Relaxed structures: YAs on Ga2AsP(110)

The contact is strained to fit the semiconductor's face, in one or more orientations, and the learned potential PET-MAD chose the terminations. DFT then relaxed each cell, with the semiconductor's middle held.

A periodic cell with two interfaces (As28Ga26P12Y14), relaxed in r2SCAN:
80
Lattice="3.9304 5.5612 0 -3.9304 5.5612 0 -3.9507 -0.0102 40.731" pbc="T T T"
As 0 4.171 0
Ga -1.965 8.293 0
Ga 1.965 8.293 0
As 0 9.732 0
Ga -3.93 5.61 1.965
Ga 0 5.61 1.965
P -1.965 6.951 1.965
P 1.965 6.951 1.965
Ga -1.965 2.732 3.931
As 0 4.171 3.931
Ga -1.965 8.293 3.931
As 0 9.732 3.931
Ga -3.933 5.6 5.9
Ga -0.003 5.6 5.9
P -1.968 6.948 5.886
P 1.962 6.948 5.886
Ga -1.97 2.731 7.838
Ga -1.97 8.292 7.838
As -0.005 4.17 7.867
As -0.005 9.731 7.867
P -1.973 6.916 9.769
P 1.958 6.916 9.769
Ga -3.938 5.583 9.85
Ga -0.008 5.583 9.85
Ga -1.974 2.687 11.685
Ga -1.974 8.248 11.685
As -3.939 4.224 11.85
As -0.009 4.224 11.85
As -1.978 1.836 13.998
As -1.978 7.398 13.998
Y -1.977 4.651 14.088
Y -1.977 10.212 14.088
As -3.942 4.662 16.147
As -0.011 4.662 16.147
Y -3.943 7.446 16.119
Y -0.012 7.446 16.119
As -1.978 1.883 18.235
As -1.978 7.444 18.235
Y -1.978 4.663 18.259
Y -1.978 10.224 18.259
As -3.943 4.661 20.359
As -0.012 4.661 20.359
Y -3.943 7.442 20.359
Y -0.012 7.443 20.359
As -1.978 1.882 22.484
Y -1.978 4.662 22.459
As -1.978 7.443 22.484
Y -1.978 10.223 22.459
As -3.943 4.66 24.573
As -0.012 4.66 24.573
Y -3.943 7.444 24.601
Y -0.013 7.444 24.601
Y -1.978 4.649 26.633
Y -1.978 10.21 26.633
As -1.978 1.834 26.724
As -1.978 7.396 26.724
As -3.943 4.22 28.874
As -0.013 4.22 28.874
Ga -1.978 2.682 29.039
Ga -1.978 8.244 29.039
Ga -3.944 5.577 30.875
Ga -0.014 5.577 30.875
P -5.91 6.912 30.956
P -1.979 6.912 30.956
Ga -1.981 2.723 32.89
As -3.946 4.163 32.859
Ga -1.981 8.284 32.89
As -3.946 9.724 32.859
Ga -3.948 5.59 34.83
Ga -0.018 5.59 34.829
P -5.913 6.939 34.844
P -1.983 6.939 34.844
Ga -1.985 2.721 36.8
As -3.951 4.161 36.8
Ga -1.985 8.283 36.8
As -3.951 9.722 36.8
Ga -3.951 5.6 38.766
Ga -0.02 5.6 38.766
P -5.916 6.941 38.766
P -1.985 6.941 38.766

A periodic cell with two interfaces (As41Ga39P18Y20), relaxed in r2SCAN:
118
Lattice="0 5.5612 0 -11.7912 0 0 -3.9438 -0.0063 40.7029" pbc="T T T"
Ga -9.826 2.732 0
Ga -5.896 2.732 0
Ga -1.965 2.732 0
As -7.861 4.171 0
As -3.93 4.171 0
As 0 4.171 0
Ga -11.791 0.049 1.965
Ga -7.861 0.049 1.965
Ga -3.93 0.049 1.965
P -9.826 1.39 1.965
P -5.896 1.39 1.965
P -1.965 1.39 1.965
Ga -9.826 2.732 3.931
Ga -5.896 2.732 3.931
Ga -1.965 2.732 3.931
As -11.791 4.171 3.931
As -7.861 4.171 3.931
As -3.93 4.171 3.931
Ga -11.78 0.055 5.882
Ga -7.864 0.053 5.914
Ga -3.947 0.056 5.883
P -9.817 1.404 5.916
P -5.91 1.403 5.916
P -1.968 1.382 5.86
Ga -1.97 2.76 7.783
As -11.787 4.18 7.833
As -3.944 4.18 7.833
Ga -9.826 2.744 7.893
Ga -5.906 2.745 7.892
As -7.866 4.187 7.934
P -1.973 1.46 9.71
Ga -11.843 0.086 9.766
Ga -3.894 0.086 9.764
Ga -7.868 0.071 9.911
P -9.836 1.383 9.885
P -5.9 1.383 9.885
Ga -1.976 2.655 11.772
Ga -10.13 2.817 11.754
Ga -5.609 2.817 11.754
As -11.919 4.369 11.773
As -3.822 4.37 11.771
As -7.87 3.979 11.964
As -10.774 2.149 14.334
As -4.964 2.15 14.334
As -7.87 4.99 14.257
Y -7.869 2.203 14.446
Y -10.934 4.955 14.435
Y -4.805 4.956 14.434
Y -1.973 2.154 14.627
As -1.974 4.958 14.682
As -7.87 2.139 17.362
Y -10.8 2.16 17.394
Y -4.94 2.16 17.393
As -10.78 4.937 17.403
Y -7.87 4.914 17.429
As -4.961 4.937 17.403
As -1.975 2.165 17.47
Y -1.975 4.945 17.475
As -10.804 2.157 20.348
Y -7.87 2.153 20.347
As -4.937 2.157 20.348
Y -1.975 2.166 20.347
Y -10.82 4.938 20.348
As -7.871 4.932 20.348
Y -4.921 4.938 20.348
As -1.975 4.948 20.35
As -13.766 2.17 23.225
Y -13.766 4.95 23.225
As -7.87 2.144 23.335
Y -10.801 2.164 23.301
Y -4.94 2.164 23.301
As -10.779 4.941 23.295
Y -7.87 4.919 23.266
As -4.961 4.941 23.295
As -13.766 4.963 26.019
Y -13.767 2.16 26.067
Y -7.87 2.207 26.249
Y -10.936 4.96 26.264
Y -4.805 4.96 26.264
As -10.776 2.154 26.363
As -4.965 2.154 26.362
As -7.871 4.994 26.443
As -7.871 3.977 28.735
Ga -13.766 2.647 28.925
Ga -10.131 2.815 28.945
Ga -5.611 2.814 28.944
As -11.92 4.366 28.927
As -3.822 4.366 28.926
Ga -7.872 0.067 30.788
P -9.84 1.38 30.815
P -5.903 1.379 30.814
Ga -11.847 0.081 30.934
Ga -3.897 0.081 30.934
P -13.767 1.455 30.99
Ga -9.832 2.739 32.808
Ga -5.912 2.739 32.808
As -7.872 4.182 32.767
Ga -13.768 2.755 32.918
As -11.793 4.175 32.868
As -3.951 4.175 32.867
Ga -11.789 0.05 34.82
Ga -7.873 0.047 34.788
Ga -3.957 0.049 34.819
P -13.769 1.376 34.843
P -9.826 1.398 34.786
P -5.919 1.398 34.786
Ga -13.77 2.725 36.772
Ga -9.839 2.725 36.772
Ga -5.909 2.725 36.772
As -11.805 4.165 36.772
As -7.874 4.165 36.772
As -3.944 4.165 36.772
Ga -11.805 0.043 38.737
Ga -7.874 0.043 38.737
Ga -3.944 0.043 38.737
P -13.77 1.384 38.737
P -9.839 1.384 38.737
P -5.909 1.384 38.737
